Relaxed point defects in CaPrAlO4 (I4mm)

Each is one defect in a periodic cell, named by the atoms that it adds and removes. Nearby atoms may have rearranged, and its site needn't be the most stable one. Unless it was free, the lattice is the bulk crystal's, which may come from another functional.

One O vacancy (Al9Ca9O35Pr9, charge +2), loosely relaxed in r2SCAN:
62
Lattice="-5.5242 -5.5242 -6.1397 -5.5242 5.5242 -6.1397 5.5242 -5.5242 -6.1397" pbc="T T T"
O -3.842 -3.679 -14.75
O -7.208 -3.68 -14.749
O -3.678 -7.357 -14.589
O -1.855 -5.522 -12.561
O -9.191 -1.84 -12.561
O -1.856 -1.84 -12.561
O -1.658 -9.205 -12.476
O -5.523 -1.833 -12.515
Ca -3.712 -7.328 -12.272
Ca -7.351 -3.681 -12.266
Ca -3.696 -3.682 -12.267
Ca 0.001 -3.681 -12.274
Ca -7.335 -0.034 -12.271
Ca -3.712 -0.035 -12.271
Al -1.825 -5.52 -10.675
Al -1.826 -1.843 -10.675
Al -5.524 -1.823 -10.617
O -1.688 -7.419 -10.524
O -3.658 -5.575 -10.501
O 0.001 -5.47 -10.514
O -5.525 -3.681 -10.493
O -1.886 -3.681 -10.503
O 0.001 -1.892 -10.513
O -7.389 -1.785 -10.5
O -3.659 -1.786 -10.501
O -5.523 0.016 -10.505
O -9.36 0.059 -10.525
O -1.688 0.058 -10.524
Pr -3.689 -7.354 -8.777
Pr -3.678 -3.678 -8.774
Pr 0.002 -3.682 -8.787
Pr -7.361 -0.005 -8.777
Pr -3.688 -0.009 -8.777
Pr -0.002 -7.275 -8.709
Pr 0.001 -0.084 -8.708
O -1.847 -5.527 -8.45
O -5.526 -1.811 -8.515
O -1.844 -1.834 -8.451
O -5.522 1.842 -8.459
O 1.847 -5.53 -8.449
O 0 -3.68 -6.417
O -3.667 0.002 -6.422
O 0.001 -0.003 -6.375
O -3.859 -3.68 -6.34
Ca -5.524 -1.773 -6.204
Ca -5.525 5.457 -6.203
Ca -1.811 -1.804 -6.133
Al -3.557 -3.681 -4.514
Al 0 -3.68 -4.538
Al 3.558 -3.681 -4.513
Al -3.697 0.005 -4.536
Al 0 -0.014 -4.478
Al -3.697 3.682 -4.535
O -1.819 -3.68 -4.375
O 1.819 -3.681 -4.376
O -3.836 -1.895 -4.384
O 0.001 -1.853 -4.365
O -1.865 -0.052 -4.361
O -3.636 1.843 -4.363
Pr -1.834 -1.831 -2.637
Pr -1.847 1.843 -2.632
O 0 -0.026 -2.374

One O vacancy (Al9Ca9O35Pr9, charge +1, atomic moments summing to 0.4 μB), relaxed in r2SCAN:
62
Lattice="-5.5242 -5.5242 -6.1397 -5.5242 5.5242 -6.1397 5.5242 -5.5242 -6.1397" pbc="T T T"
O -7.314 -3.681 -14.666
O -3.735 -3.68 -14.666
O -3.674 -7.359 -14.596
O -1.845 -5.522 -12.555
O -9.202 -1.838 -12.555
O -1.846 -1.838 -12.555
O -1.715 -9.205 -12.509
O -5.524 -5.522 -12.535
O -5.523 -1.838 -12.534
Ca -3.701 -7.34 -12.273
Ca -7.354 -3.681 -12.271
Ca -3.694 -3.681 -12.271
Ca 0 -3.681 -12.274
Ca -7.346 -0.023 -12.273
Ca -3.702 -0.023 -12.273
Al -1.83 -5.521 -10.669
Al -1.831 -1.841 -10.669
Al -5.524 -1.831 -10.635
O -1.756 -7.392 -10.518
O -3.669 -5.554 -10.508
O 0.001 -5.49 -10.506
O -5.524 -3.681 -10.496
O -1.868 -3.681 -10.508
O 0 -1.871 -10.506
O -7.379 -1.807 -10.508
O -3.669 -1.807 -10.508
O -9.29 0.031 -10.517
O -5.524 0.011 -10.509
O -1.757 0.031 -10.517
Pr -3.684 -7.361 -8.78
Pr 0 -7.335 -8.752
Pr -3.679 -3.68 -8.779
Pr 0.001 -3.681 -8.783
Pr -7.365 -0.001 -8.78
Pr -3.684 -0.001 -8.78
Pr 0.001 -0.024 -8.752
O -1.851 -5.527 -8.457
O 1.851 -5.528 -8.456
O -5.524 -1.825 -8.499
O -1.849 -1.836 -8.456
O -5.523 1.843 -8.465
O -3.807 -3.68 -6.37
O 0 -3.681 -6.415
O -3.678 0.003 -6.416
Ca -5.523 -1.809 -6.173
Ca -1.822 -1.816 -6.134
Al -3.625 -3.681 -4.511
Al 0 -3.681 -4.533
Al 3.626 -3.681 -4.511
Al -3.692 0.004 -4.53
Al 0.001 -0.007 -4.497
Al -3.692 3.683 -4.529
O -1.837 -3.68 -4.383
O 1.837 -3.681 -4.384
O -3.767 -1.868 -4.378
O 0.001 -1.849 -4.371
O -1.855 -0.03 -4.369
O -3.655 1.844 -4.368
Pr -1.839 -1.836 -2.64
Pr -1.844 1.843 -2.639
O 0.001 -0.013 -2.36
Ca 0 -0.029 -0.033

One Ca vacancy (Al9Ca8O36Pr9, charge -2), loosely relaxed in r2SCAN:
62
Lattice="-5.5242 -5.5242 -6.1397 -5.5242 5.5242 -6.1397 5.5242 -5.5242 -6.1397" pbc="T T T"
O -3.717 -7.33 -14.577
O -7.316 -3.725 -14.574
O -3.727 -3.728 -14.574
O -1.998 -9.049 -12.578
O -9.045 -2.001 -12.576
O -2.004 -2.005 -12.576
O -1.785 -5.526 -12.534
O -5.523 -1.789 -12.535
Ca -3.696 -3.702 -12.263
Ca -7.375 -0.002 -12.277
Al -1.823 -1.825 -10.751
Al -1.837 -5.527 -10.649
O -5.524 -3.67 -10.553
Al -5.524 -1.839 -10.648
O 0 -9.158 -10.533
O -1.841 -7.368 -10.464
O -3.667 -5.528 -10.55
O 0 -5.522 -10.46
O -1.843 -3.686 -10.462
O 0 -1.898 -10.534
O -7.365 -1.846 -10.463
O -3.683 -1.844 -10.461
O -9.153 -0.001 -10.536
O -5.523 -0.002 -10.462
O -1.896 -0.002 -10.533
Pr 0.006 -0.012 -8.869
Pr 0.009 -7.391 -8.783
Pr -3.701 -3.705 -8.762
Pr 0.003 -3.65 -8.773
Pr -7.395 0.001 -8.782
Pr -3.659 0.012 -8.776
O -1.877 -5.528 -8.447
O 1.88 -5.522 -8.446
O -5.521 -1.878 -8.448
O -1.81 -1.803 -8.439
O -5.53 1.879 -8.445
O -0.001 -3.737 -6.394
O -3.523 -3.526 -6.438
O -3.738 -0.003 -6.395
O -0.002 -0.004 -6.419
Ca 1.852 -5.525 -6.14
Ca -5.522 -1.855 -6.137
Ca -1.827 -1.83 -6.124
Ca 1.826 -1.831 -6.125
Ca -1.829 1.824 -6.123
Ca -5.524 1.854 -6.14
Al -3.7 -3.703 -4.611
Al 3.701 -3.704 -4.614
Al -3.701 3.7 -4.61
Al 0 -3.689 -4.509
Al -3.687 -0.003 -4.51
Al 0 -0.002 -4.493
O -0.001 -1.859 -4.409
O -1.856 -0.002 -4.41
O -1.841 -3.682 -4.321
O 1.842 -3.682 -4.323
O -3.681 -1.843 -4.325
O -3.681 1.839 -4.325
Pr -1.839 -1.832 -2.625
Pr 1.83 -1.836 -2.624
Pr -1.827 1.826 -2.623
O -0.002 -0.008 -2.5

One Pr vacancy (Al9Ca9O36Pr8, charge -3), loosely relaxed in r2SCAN:
62
Lattice="-5.5242 -5.5242 -6.1397 -5.5242 5.5242 -6.1397 5.5242 -5.5242 -6.1397" pbc="T T T"
O -3.543 -3.55 -14.642
O -1.934 -5.526 -12.567
O -5.524 -1.935 -12.569
O -1.832 -1.832 -12.543
Ca 0.001 -7.426 -12.254
Ca -3.748 -7.299 -12.332
Ca -3.747 -3.752 -12.331
Ca -0.001 -3.623 -12.254
Ca -7.425 -0.001 -12.256
Ca -3.622 -0.002 -12.255
Ca -0.001 -0.002 -12.121
Al -1.849 -5.525 -10.675
Al -5.525 -1.849 -10.679
O 0 -9.138 -10.551
O 0 -5.525 -10.561
O 0 -1.912 -10.552
Al -1.827 -1.828 -10.596
O -9.136 0 -10.553
O -5.523 0 -10.562
O -1.912 -0.001 -10.552
O -1.852 -7.349 -10.537
O -3.681 -5.525 -10.451
O -5.524 -3.68 -10.451
O -1.853 -3.701 -10.538
O -7.348 -1.853 -10.539
O -3.701 -1.854 -10.539
Pr -3.685 -7.359 -8.768
Pr 0.007 -7.437 -8.795
Pr -3.677 -3.689 -8.767
Pr -0.004 -3.612 -8.795
Pr -7.434 -0.005 -8.792
Pr -3.611 -0.001 -8.793
O -1.8 -5.529 -8.453
O 1.801 -5.522 -8.452
O -1.98 -1.979 -8.504
O 1.974 -1.976 -8.504
O -5.521 -1.808 -8.451
O -5.524 1.802 -8.45
O -1.98 1.981 -8.503
O -3.693 -3.693 -6.403
O 3.692 -3.691 -6.403
O -0.001 -3.588 -6.43
O -3.59 0.001 -6.428
O -3.692 3.692 -6.404
O -0.002 -0.002 -6.293
Ca -1.776 -1.776 -6.194
Ca -1.776 1.774 -6.192
Al -3.697 -3.698 -4.457
Al 0 -3.676 -4.541
Al 3.697 -3.699 -4.457
Al -3.676 -0.001 -4.536
Al 0 -0.001 -4.473
Al -3.697 3.697 -4.457
O -1.823 -3.672 -4.397
O 1.823 -3.671 -4.398
O -3.671 -1.824 -4.398
O -3.673 1.823 -4.398
O -0.002 -1.845 -4.31
O -1.844 0.001 -4.31
Pr -1.845 -1.839 -2.626
Pr -1.845 1.844 -2.627
O -0.002 0.002 -2.276

One Pr vacancy (Al9Ca9O36Pr8, charge -2, atomic moments summing to 0.9 μB), loosely relaxed in r2SCAN:
62
Lattice="-5.5242 -5.5242 -6.1397 -5.5242 5.5242 -6.1397 5.5242 -5.5242 -6.1397" pbc="T T T"
O -7.501 -3.536 -14.644
O -3.545 -3.542 -14.643
O -1.927 -5.525 -12.569
O -5.524 -1.929 -12.561
O -9.237 -1.81 -12.539
O -1.812 -1.81 -12.538
Ca 0.001 -7.422 -12.272
Ca -7.288 -3.759 -12.336
Ca -3.76 -3.76 -12.337
Ca -0.001 -3.627 -12.272
Ca -7.421 -0.001 -12.265
Ca -3.627 -0.001 -12.265
Ca 0 -0.002 -12.175
Al -1.842 -5.525 -10.684
Al -5.525 -1.845 -10.674
O -1.83 -7.354 -10.55
O 0 -5.524 -10.567
Al -1.831 -1.833 -10.595
O -5.523 0 -10.558
O 0 -9.158 -10.523
O -3.666 -5.526 -10.456
O -1.833 -3.696 -10.55
O 0 -1.893 -10.524
O -7.36 -1.841 -10.544
O -3.689 -1.841 -10.543
O -9.171 -0.001 -10.523
O -1.878 -0.001 -10.523
O -5.524 -3.677 -10.45
Pr -3.684 -7.359 -8.764
Pr 0.005 -7.416 -8.773
Pr -7.356 -3.688 -8.764
Pr -3.69 -3.697 -8.764
Pr -0.004 -3.631 -8.773
Pr -7.418 0.001 -8.781
Pr -3.626 0.006 -8.781
O -1.985 -1.989 -8.505
O 1.981 -1.987 -8.504
O -5.521 -1.807 -8.455
O -5.524 1.81 -8.454
O -1.801 -5.527 -8.45
O 1.803 -5.52 -8.45
O -3.716 -3.716 -6.399
O 3.714 -3.714 -6.399
O 0 -3.594 -6.422
O -3.598 0.001 -6.43
O -0.002 -0.002 -6.287
Ca -1.765 -1.766 -6.198
Ca 1.764 -1.766 -6.197
Al -3.693 -3.693 -4.457
Al 0 -3.68 -4.535
Al 3.693 -3.693 -4.456
Al -3.683 -0.001 -4.544
Al 0 0 -4.465
Al -3.693 3.692 -4.456
O -1.835 -3.684 -4.405
O 1.835 -3.682 -4.405
O -3.693 -1.83 -4.411
O -3.692 1.828 -4.409
O -0.001 -1.849 -4.309
O -1.858 -0.001 -4.314
Pr -1.844 -1.838 -2.623
O -0.002 -0.006 -2.29

One Al vacancy (Al8Ca9O36Pr9, charge -3), loosely relaxed in r2SCAN:
62
Lattice="-5.5242 -5.5242 -6.1397 -5.5242 5.5242 -6.1397 5.5242 -5.5242 -6.1397" pbc="T T T"
O -7.347 -3.699 -14.594
O -3.703 -3.707 -14.595
O -1.822 -5.526 -12.553
O -5.523 -1.825 -12.553
O -1.813 -1.813 -12.563
Ca -3.872 -3.874 -12.187
Ca -0.001 -0.004 -12.221
Al -1.806 -5.527 -10.672
Al -1.848 -1.851 -10.693
Al -5.524 -1.809 -10.671
O 0 -9.205 -10.529
O -1.811 -7.381 -10.511
O -3.571 -5.528 -10.476
O 0 -5.526 -10.512
O -1.812 -3.672 -10.51
O -5.524 -3.573 -10.475
O -7.379 -1.814 -10.508
O -3.67 -1.814 -10.507
O 0 -1.847 -10.529
O -9.203 -0.002 -10.53
O -5.523 -0.002 -10.512
O -1.846 -0.002 -10.529
Pr -0.003 -0.005 -8.854
Pr 0.004 -7.389 -8.765
Pr -3.756 -7.29 -8.845
Pr -3.755 -3.766 -8.848
Pr -0.003 -3.66 -8.765
Pr -7.387 -0.001 -8.764
Pr -3.659 0.001 -8.765
O -1.827 -1.827 -8.455
O 1.823 -1.826 -8.455
O -1.782 -5.53 -8.431
O 1.784 -5.522 -8.433
O -5.522 -1.788 -8.433
O -5.522 1.785 -8.433
O -0.002 -0.003 -6.64
O -3.714 -3.714 -6.424
O -0.001 -3.704 -6.414
O 3.716 -3.716 -6.425
O -3.701 -0.002 -6.414
O -3.712 3.711 -6.424
Ca -1.873 -5.527 -6.144
Ca 1.873 -5.528 -6.145
Ca -5.523 -1.876 -6.143
Ca -5.525 1.872 -6.144
Ca -1.655 -1.657 -6.048
Ca 1.651 -1.654 -6.047
Ca -1.653 1.65 -6.047
Al -3.676 -3.678 -4.554
Al 3.676 -3.678 -4.556
Al -3.676 3.674 -4.555
Al 0 -3.721 -4.532
Al -3.718 -0.002 -4.532
O -1.854 -3.714 -4.368
O 1.855 -3.713 -4.37
O -3.712 -1.857 -4.371
O -3.713 1.852 -4.371
O -0.001 -1.956 -4.335
O -1.954 -0.003 -4.334
Pr -1.773 -1.77 -2.705
Pr -1.768 1.766 -2.708
O -0.002 -0.003 -2.116

One Al vacancy (Al8Ca9O36Pr9, charge -2, atomic moments summing to 0.9 μB), loosely relaxed in r2SCAN:
62
Lattice="-5.5242 -5.5242 -6.1397 -5.5242 5.5242 -6.1397 5.5242 -5.5242 -6.1397" pbc="T T T"
Pr -5.519 -5.525 -14.984
O -3.718 -3.713 -14.574
O -1.811 -5.525 -12.553
O -5.525 -1.816 -12.552
O -1.817 -1.821 -12.564
Ca -3.811 -3.815 -12.186
Ca 0.001 -0.002 -12.233
Al -1.801 -5.527 -10.673
Al -5.524 -1.803 -10.671
Al -1.846 -1.848 -10.696
O 0 -9.218 -10.518
O -1.809 -7.386 -10.507
O -3.569 -5.527 -10.501
O 0 -5.526 -10.503
O -1.809 -3.667 -10.506
O -5.525 -3.572 -10.499
O -7.383 -1.811 -10.506
O -3.665 -1.81 -10.506
O 0 -1.835 -10.517
O -9.217 -0.002 -10.522
O -5.525 -0.002 -10.506
O -1.831 -0.002 -10.52
Pr -0.006 -7.389 -8.766
Pr -3.76 -3.759 -8.849
Pr 0.001 -3.666 -8.766
Pr -7.399 0 -8.766
Pr -3.655 -0.005 -8.767
O -1.809 -5.525 -8.442
O 1.808 -5.529 -8.443
O -5.528 -1.803 -8.448
O -1.805 -1.811 -8.436
O 1.807 -1.813 -8.435
O -5.523 1.8 -8.448
O -1.808 1.802 -8.434
O -5.522 -5.525 -8.27
O -0.001 -0.007 -6.58
O -3.706 -3.704 -6.425
O 0 -3.712 -6.413
O 3.708 -3.708 -6.425
O -3.713 -0.003 -6.414
O -3.707 3.703 -6.424
Ca -5.524 -1.877 -6.15
Ca -1.875 -5.527 -6.148
Ca 1.875 -5.528 -6.148
Ca -5.524 1.873 -6.149
Ca -1.717 -1.719 -6.049
Ca 1.717 -1.717 -6.049
Ca -1.715 1.711 -6.048
Al -3.679 -3.68 -4.557
Al 3.679 -3.68 -4.558
Al -3.678 3.676 -4.556
Al 0 -3.725 -4.534
Al -3.724 -0.002 -4.533
O -1.859 -3.716 -4.366
O 1.859 -3.717 -4.367
O 0.001 -1.955 -4.358
O -3.716 -1.861 -4.366
O -1.955 -0.004 -4.362
O -3.715 1.857 -4.367
Pr -1.762 -1.765 -2.708
Pr 1.768 -1.767 -2.708
Pr -1.766 1.76 -2.709

One interstitial O atom (Al9Ca9O37Pr9, charge -2), relaxed in r2SCAN:
64
Lattice="-5.5242 -5.5242 -6.1397 -5.5242 5.5242 -6.1397 5.5242 -5.5242 -6.1397" pbc="T T T"
O -3.738 -3.762 -14.603
O -1.866 -5.573 -12.557
O -1.849 -8.734 -12.493
O -1.848 -2.412 -12.492
O -5.533 -1.916 -12.513
Ca -3.728 -3.778 -12.262
Ca -3.755 -0.043 -12.315
Ca -7.384 -0.042 -12.205
Al -1.857 -5.573 -10.687
Al -1.854 -1.946 -10.725
O -3.669 -5.571 -10.61
O -0.047 -5.57 -10.618
Al -5.533 -1.895 -10.617
O -1.853 -0.05 -10.617
O -0.034 -9.245 -10.502
O -5.548 -3.725 -10.457
O -3.677 -1.899 -10.514
O -0.033 -1.899 -10.497
O -7.38 -1.842 -10.502
O -9.248 -0.047 -10.492
O -5.513 -0.048 -10.496
O -1.858 -7.38 -10.328
O -1.858 -3.766 -10.325
Pr -3.646 -0.053 -8.781
Pr -7.38 -0.047 -8.771
Pr -0.066 -0.046 -8.777
Pr -0.041 -7.414 -8.747
Pr -3.676 -3.729 -8.746
Pr -0.039 -3.733 -8.745
O 1.467 -5.572 -8.553
O -5.187 -5.57 -8.545
O -5.496 -1.854 -8.468
O 1.787 -1.855 -8.465
O -5.496 1.759 -8.471
O -1.857 -1.809 -8.383
O -1.86 1.713 -8.387
O -1.856 -5.573 -8.347
O 3.661 -5.572 -7.323
O -3.704 -3.7 -6.372
O -0.01 -3.701 -6.371
O -3.631 -0.045 -6.36
O -0.083 -0.045 -6.357
O -3.71 3.606 -6.371
Ca -5.493 5.471 -6.176
Ca -5.505 -1.841 -6.124
Ca -1.856 -1.845 -6.05
Ca 1.798 -1.84 -6.123
Ca -5.501 1.749 -6.127
Ca -1.857 1.752 -6.049
Al 3.669 -3.678 -4.586
Al -3.705 -3.724 -4.476
Al -0.009 -3.724 -4.472
Al -3.703 3.629 -4.473
O -1.857 -3.772 -4.36
O 1.847 -3.721 -4.37
Al -3.724 -0.047 -4.423
Al 0.008 -0.047 -4.424
O -3.692 -1.893 -4.321
O -0.023 -1.893 -4.317
O -3.691 1.798 -4.318
O -1.857 -0.049 -4.23
Pr 1.848 -1.886 -2.607
Pr -1.857 -1.86 -2.495
Pr -1.857 1.766 -2.497

One interstitial O atom (Al9Ca9O37Pr9, charge -1, atomic moments summing to 0.9 μB), loosely relaxed in r2SCAN:
64
Lattice="-5.5242 -5.5242 -6.1397 -5.5242 5.5242 -6.1397 5.5242 -5.5242 -6.1397" pbc="T T T"
O -3.723 -3.74 -14.595
O -1.857 -5.568 -12.562
O -1.857 -8.89 -12.518
O -1.856 -2.271 -12.489
O -5.555 -1.888 -12.513
Ca -0.009 -7.394 -12.26
Ca 0.021 -3.757 -12.25
Ca -10.923 -0.032 -12.279
Ca -3.837 -0.035 -12.279
Ca -3.733 -3.756 -12.25
Ca -7.381 -0.046 -12.222
Al -1.857 -5.568 -10.695
O -3.674 -5.571 -10.603
O -0.04 -5.57 -10.604
Al -5.541 -1.893 -10.606
Al -1.856 -1.898 -10.646
O -0.021 -9.248 -10.501
O -5.55 -3.726 -10.479
O -7.381 -1.883 -10.46
O -3.692 -1.882 -10.501
O -0.021 -1.883 -10.504
O -9.222 -0.045 -10.474
O -5.54 -0.045 -10.474
O -1.856 -0.038 -10.521
O -1.857 -7.389 -10.396
O -1.857 -3.744 -10.417
Pr -0.037 -7.394 -8.763
Pr -3.67 -3.737 -8.764
Pr -0.046 -3.73 -8.763
Pr -7.382 -0.052 -8.759
Pr -3.662 -0.03 -8.767
Pr -0.049 -0.042 -8.768
O -5.257 -5.549 -8.54
O 1.542 -5.54 -8.54
O -5.507 -1.88 -8.462
O 1.798 -1.882 -8.461
O -5.52 1.79 -8.458
O -1.856 -5.565 -8.393
O -1.861 -1.84 -8.433
O -1.85 1.765 -8.412
O 3.668 -5.76 -7.106
O -3.691 -3.716 -6.379
O -0.022 -3.718 -6.379
O -3.621 -0.044 -6.366
O -0.094 -0.041 -6.367
O -3.685 3.637 -6.373
Ca -1.856 -1.859 -6.091
Ca 1.818 -1.87 -6.12
Ca -1.859 1.774 -6.08
Al 3.668 -3.704 -4.55
Al -3.698 -3.721 -4.481
Al -0.016 -3.721 -4.48
Al -3.697 3.631 -4.466
O -1.857 -3.757 -4.359
O 1.832 -3.724 -4.364
Al -3.72 -0.045 -4.447
Al 0.006 -0.045 -4.448
O -3.688 -1.889 -4.335
O -0.027 -1.889 -4.333
O -3.688 1.798 -4.338
O -1.857 -0.051 -4.215
Pr -1.865 -1.914 -2.584
Pr 1.855 -1.877 -2.623
Pr -1.855 1.767 -2.542

One interstitial Ca atom (Al9Ca10O36Pr9, charge +2), loosely relaxed in r2SCAN:
64
Lattice="-5.5242 -5.5242 -6.1397 -5.5242 5.5242 -6.1397 5.5242 -5.5242 -6.1397" pbc="T T T"
O -3.649 -3.68 -14.357
Ca -1.87 -3.684 -12.974
O -1.876 -5.807 -12.536
O -9.155 -1.86 -12.486
O -5.636 -1.86 -12.487
O -1.87 -1.56 -12.536
Ca -7.398 -0.034 -12.292
Ca -0.062 -7.381 -12.248
Ca -3.684 0.01 -12.249
Ca -0.06 0.012 -12.249
Ca -4.249 -3.692 -12.127
O -1.872 -3.685 -10.721
Al -1.872 -5.558 -10.625
Al -9.224 -1.811 -10.558
Al -5.568 -1.812 -10.565
Al -1.872 -1.813 -10.63
O -3.728 -5.51 -10.505
O -0.017 -5.512 -10.509
O -3.727 -1.859 -10.509
O -0.016 -1.858 -10.507
O -9.238 0.023 -10.474
O -5.554 0.022 -10.475
O -0.004 -9.209 -10.433
O -1.874 -7.38 -10.401
O -5.632 -3.685 -10.407
O -7.396 -1.824 -10.445
O -1.872 0.009 -10.4
Pr -7.398 -0.113 -8.863
Pr -3.701 -3.679 -8.765
Pr -0.042 -3.684 -8.766
Pr -0.04 -7.374 -8.748
Pr -3.714 -0.007 -8.749
Pr -0.028 0.001 -8.749
O -1.872 -5.453 -8.501
O 1.794 -5.549 -8.471
O -1.868 -1.913 -8.498
O -5.545 -1.829 -8.468
O 1.799 -1.828 -8.47
O -1.873 1.834 -8.414
O -5.615 1.836 -8.219
O -3.72 -3.687 -6.42
O -0.021 -3.685 -6.421
O 3.651 -3.685 -6.331
O -3.632 0.013 -6.346
O -0.112 0.012 -6.345
Ca -1.87 -1.81 -6.152
Ca 1.839 -1.857 -6.109
Ca -1.871 1.839 -6.078
Ca -5.016 1.839 -5.988
Al -3.703 -3.686 -4.594
Al -0.041 -3.686 -4.592
Al 3.652 -3.686 -4.431
Al -3.7 -0.035 -4.418
Al -0.045 -0.036 -4.416
O -1.872 -3.684 -4.336
O 1.784 -3.687 -4.291
O -3.714 -1.87 -4.334
O -0.028 -1.87 -4.332
O -1.872 -0.023 -4.304
O -3.636 1.839 -4.267
Pr -1.868 -1.732 -2.723
Pr 1.816 -1.847 -2.608
Pr -1.872 1.837 -2.562
O -0.015 -0.018 -2.332

One interstitial Pr atom (Al9Ca9O36Pr10, charge +3), loosely relaxed in r2SCAN:
64
Lattice="-5.5242 -5.5242 -6.1397 -5.5242 5.5242 -6.1397 5.5242 -5.5242 -6.1397" pbc="T T T"
O -3.6 -3.682 -14.426
Ca -1.649 -3.687 -13.064
O -1.97 -5.764 -12.544
O -9.136 -1.852 -12.487
O -5.61 -1.88 -12.474
O -1.969 -1.608 -12.545
Ca -7.396 -0.025 -12.283
Ca -0.076 -7.384 -12.247
Ca -0.073 0.012 -12.248
Pr -4.102 -3.684 -12.125
O -1.904 -3.686 -10.766
Al -1.878 -5.551 -10.628
Al -9.23 -1.81 -10.563
Al -1.878 -1.821 -10.631
O -3.741 -5.506 -10.465
O -0.026 -5.495 -10.544
O -3.741 -1.866 -10.464
O -0.027 -1.876 -10.544
Al -5.586 -1.797 -10.496
O -9.258 0.017 -10.473
O -5.563 0.022 -10.464
O -0.016 -9.21 -10.416
O -1.877 -7.371 -10.422
O -5.639 -3.686 -10.397
O -7.404 -1.825 -10.448
O -1.876 -0.001 -10.422
Pr -7.44 -0.131 -8.871
Pr -0.065 -7.348 -8.773
Pr -0.045 -3.689 -8.759
Pr -0.058 -0.02 -8.774
Pr -3.701 -3.683 -8.7
Pr -3.711 0.011 -8.744
O 1.775 -5.546 -8.475
O -1.861 -5.446 -8.506
O -1.856 -1.923 -8.506
O -5.569 -1.828 -8.464
O 1.775 -1.829 -8.478
O -1.877 1.835 -8.417
O -5.48 1.84 -8.257
O -3.726 -3.686 -6.395
O -0.033 -3.686 -6.413
O 3.662 -3.687 -6.335
O -3.614 0.006 -6.344
O -0.085 0.033 -6.335
Ca 1.815 -5.486 -6.103
Ca 1.819 -1.888 -6.104
Ca -1.872 -1.824 -6.143
Ca -1.866 1.837 -6.073
Ca -4.921 1.84 -5.985
Al -3.713 -3.686 -4.559
Al -0.043 -3.686 -4.572
Al 3.648 -3.685 -4.44
Al -0.062 -0.05 -4.36
Al -3.706 -0.037 -4.422
O -1.875 -3.685 -4.314
O 1.791 -3.687 -4.319
O -3.734 -1.865 -4.335
O -0.038 -1.87 -4.327
O -1.88 -0.023 -4.308
O -3.628 1.839 -4.257
Pr -1.914 -1.714 -2.733
Pr 1.818 -1.862 -2.606
Pr -1.891 1.837 -2.549
O -0.042 -0.02 -2.326

One interstitial Al atom (Al10Ca9O36Pr9, charge +3), loosely relaxed in r2SCAN:
64
Lattice="-5.5242 -5.5242 -6.1397 -5.5242 5.5242 -6.1397 5.5242 -5.5242 -6.1397" pbc="T T T"
Pr -5.479 -5.489 -14.929
O -3.575 -3.677 -14.717
O -1.84 -5.619 -12.619
O -1.842 -1.74 -12.619
O -1.842 -9.204 -12.488
O -5.512 -5.444 -12.522
O -5.509 -1.914 -12.522
Ca -3.747 -3.681 -12.322
Ca -7.366 -3.68 -12.242
Ca -7.365 -0.555 -12.121
Al -1.841 -5.525 -10.832
Al -1.842 -1.837 -10.832
Al -1.841 -9.205 -10.598
Al -5.483 -5.494 -10.574
O -1.841 -3.681 -10.604
Al -5.482 -1.866 -10.574
O 0.015 -9.204 -10.511
O -3.635 -5.541 -10.477
O -0.048 -5.543 -10.476
O -5.486 -3.68 -10.499
O -3.635 -1.818 -10.476
O -0.049 -1.817 -10.477
O -9.174 -0.014 -10.533
O -5.556 -0.013 -10.531
O -1.842 -7.325 -10.383
O -7.366 -1.942 -10.415
O -1.841 -0.036 -10.382
Pr -3.733 -3.677 -8.879
Pr 0.056 -3.682 -8.88
Pr 0.037 -7.394 -8.79
Pr -7.368 -0.031 -8.788
Pr -3.725 0.023 -8.789
O -5.629 1.842 -8.576
O -5.494 -5.524 -8.496
O 1.809 -5.534 -8.495
O -5.497 -1.835 -8.495
O 1.808 -1.831 -8.495
O -1.845 1.841 -8.462
O -1.84 -5.086 -7.959
O -1.837 -2.272 -7.959
Al -1.84 -3.679 -6.762
O -3.704 -3.681 -6.464
O 0.023 -3.681 -6.464
O -3.696 0.078 -6.382
O -3.697 3.609 -6.382
Ca -5.501 -5.499 -6.153
Ca 1.819 -5.5 -6.153
Ca -5.502 -1.862 -6.152
Ca 1.82 -1.862 -6.153
Ca -5.46 1.843 -6.181
Ca -1.841 -1.282 -5.979
O -1.841 -3.679 -4.869
Al -3.683 -3.681 -4.553
Al 0.001 -3.68 -4.552
O 1.827 -3.681 -4.369
O -3.651 -1.823 -4.391
O -0.031 -1.822 -4.392
Al -3.725 0.03 -4.434
O -3.721 1.844 -4.36
Al -3.725 3.657 -4.434
O -1.842 0.106 -4.275
Pr 1.799 -1.863 -2.649
Pr -1.837 -1.805 -2.649
Pr -1.848 1.843 -2.585
